Relaxed structures: CdSe/Zn0.5Mg0.5Te on ZnTe(110)

Each layer is strained to the substrate's lattice, and an alloy is one quasirandom cell.

Bulk Zn0.5Mg0.5Te, strained in its (110) plane (8 Mg, 16 Te and 8 Zn atoms), relaxed in r2SCAN+rVV10:
32
Lattice="8.6083 0 0 0 12.174 0 0 0 9.0999" pbc="T T T"
Mg 4.299 0.112 1.144
Te 2.149 4.524 1.144
Te 6.537 10.714 1.15
Zn 0.036 0.083 1.171
Te 6.458 4.612 1.232
Zn 0.03 6.062 1.171
Zn 4.272 6.059 1.178
Te 2.094 10.641 1.215
Te 0.015 1.572 3.336
Te 4.222 7.577 3.317
Te 4.321 1.66 3.415
Zn 2.141 3.11 3.388
Zn 6.506 3.11 3.382
Te 0.075 7.486 3.409
Zn 2.111 9.117 3.357
Mg 6.484 9.121 3.388
Te 6.515 4.557 5.574
Te 2.146 10.511 5.595
Mg 0.027 0.061 5.669
Mg 4.265 0.063 5.658
Te 2.074 4.443 5.691
Zn 0.032 6.063 5.656
Mg 4.25 6.105 5.66
Te 6.45 10.599 5.706
Te 4.24 1.601 7.942
Zn 2.103 3.105 7.995
Mg 6.485 3.18 7.966
Te 0.004 7.389 7.966
Mg 2.121 9.118 7.993
Mg 6.486 9.11 8.019
Te 0.05 1.498 8.051
Te 4.301 7.473 8.064

A superlattice of the two layers (32 Cd, 16 Mg, 32 Se, 32 Te and 16 Zn atoms), relaxed in r2SCAN:
128
Lattice="8.6083 0 0 0 12.174 0 0 0 35.5859" pbc="T T T"
Se 2.147 4.431 0.991
Se 6.462 4.499 1.124
Cd 0.026 6.015 1.067
Cd 4.279 5.991 1.135
Se 2.144 10.562 1.079
Se 6.462 10.591 1.108
Cd 0.011 12.13 1.14
Cd 4.29 12.12 1.115
Cd 2.153 2.968 3.21
Se 0.003 1.434 3.322
Se 4.3 1.429 3.302
Cd 6.455 2.959 3.278
Se 0.006 7.506 3.258
Se 4.297 7.51 3.299
Cd 6.456 9.038 3.26
Cd 2.15 9.05 3.261
Se 2.151 4.464 5.409
Cd 0.003 6.01 5.448
Se 2.151 10.547 5.448
Se 6.456 10.544 5.443
Se 6.456 4.474 5.453
Cd 4.299 6.005 5.48
Cd 4.303 12.084 5.47
Cd 8.607 12.084 5.489
Se 4.303 1.43 7.632
Cd 2.149 2.969 7.598
Cd 6.458 2.967 7.627
Se 0.001 7.501 7.636
Cd 2.15 9.045 7.629
Cd 6.458 9.041 7.622
Se 0 1.425 7.656
Se 4.302 7.507 7.657
Se 2.15 4.461 9.791
Se 6.457 4.467 9.81
Cd 0.002 6.006 9.828
Cd 4.301 6.001 9.84
Se 2.152 10.553 9.807
Se 6.457 10.557 9.794
Cd 0.002 12.096 9.839
Cd 4.303 12.094 9.806
Se 0.001 1.41 12.029
Se 4.304 1.418 11.984
Cd 2.149 2.956 11.97
Cd 6.46 2.954 11.98
Se 0.001 7.508 12.011
Se 4.304 7.506 12.018
Cd 2.153 9.046 11.982
Cd 6.457 9.043 11.96
Se 2.147 4.487 14.132
Se 6.465 4.48 14.143
Se 6.461 10.531 14.149
Cd 0 6.022 14.211
Cd 4.308 6.008 14.211
Se 2.152 10.532 14.175
Cd 0.002 12.076 14.217
Cd 4.307 12.066 14.151
Se 4.301 1.493 16.264
Cd 2.135 3.011 16.322
Cd 6.481 3 16.337
Cd 6.471 9.026 16.33
Se 0.012 1.432 16.388
Se 0.006 7.471 16.439
Se 4.302 7.497 16.409
Cd 2.14 9.038 16.366
Mg 4.284 0.195 18.432
Zn 0.022 0.145 18.472
Zn 0.021 6.183 18.539
Zn 4.283 6.188 18.482
Te 6.514 10.785 18.509
Te 2.154 4.662 18.595
Te 6.455 4.703 18.572
Te 2.092 10.72 18.609
Te 0.005 1.665 20.645
Te 4.312 1.738 20.723
Zn 6.489 3.211 20.731
Te 4.236 7.673 20.66
Zn 2.135 3.204 20.798
Te 0.048 7.579 20.794
Zn 2.103 9.19 20.752
Mg 6.477 9.244 20.774
Mg 0.03 0.182 22.993
Mg 4.268 0.17 22.987
Te 6.512 4.614 22.95
Zn 0.028 6.125 23.02
Mg 4.273 6.198 22.999
Te 2.145 10.622 22.962
Te 2.092 4.535 23.082
Te 6.456 10.72 23.078
Te 4.233 1.655 25.305
Mg 6.474 3.225 25.343
Te 0.004 7.483 25.311
Mg 2.12 9.214 25.346
Te 0.054 1.575 25.393
Zn 2.111 3.178 25.375
Te 4.303 7.573 25.395
Mg 6.49 9.204 25.369
Zn 0.03 0.15 27.608
Mg 4.276 0.171 27.614
Te 2.153 4.613 27.607
Zn 0.028 6.145 27.605
Zn 4.274 6.151 27.609
Te 6.525 10.789 27.615
Te 6.454 4.695 27.685
Te 2.081 10.705 27.681
Te 0.011 1.667 29.759
Zn 6.498 3.203 29.849
Te 0.059 7.568 29.843
Te 4.234 7.671 29.752
Zn 2.107 9.186 29.838
Te 4.321 1.738 29.868
Zn 2.143 3.193 29.855
Mg 6.484 9.23 29.879
Mg 0.027 0.164 32.081
Mg 4.275 0.158 32.117
Te 6.516 4.604 32.076
Zn 0.032 6.122 32.062
Mg 4.279 6.191 32.075
Te 2.149 10.618 32.055
Te 2.101 4.524 32.161
Te 6.457 10.701 32.197
Te 0.006 7.541 34.305
Te 0.049 1.589 34.448
Te 4.308 7.6 34.439
Te 4.255 1.621 34.451
Zn 2.138 3.157 34.465
Mg 6.471 3.242 34.504
Mg 6.481 9.242 34.541
Mg 2.137 9.251 34.476
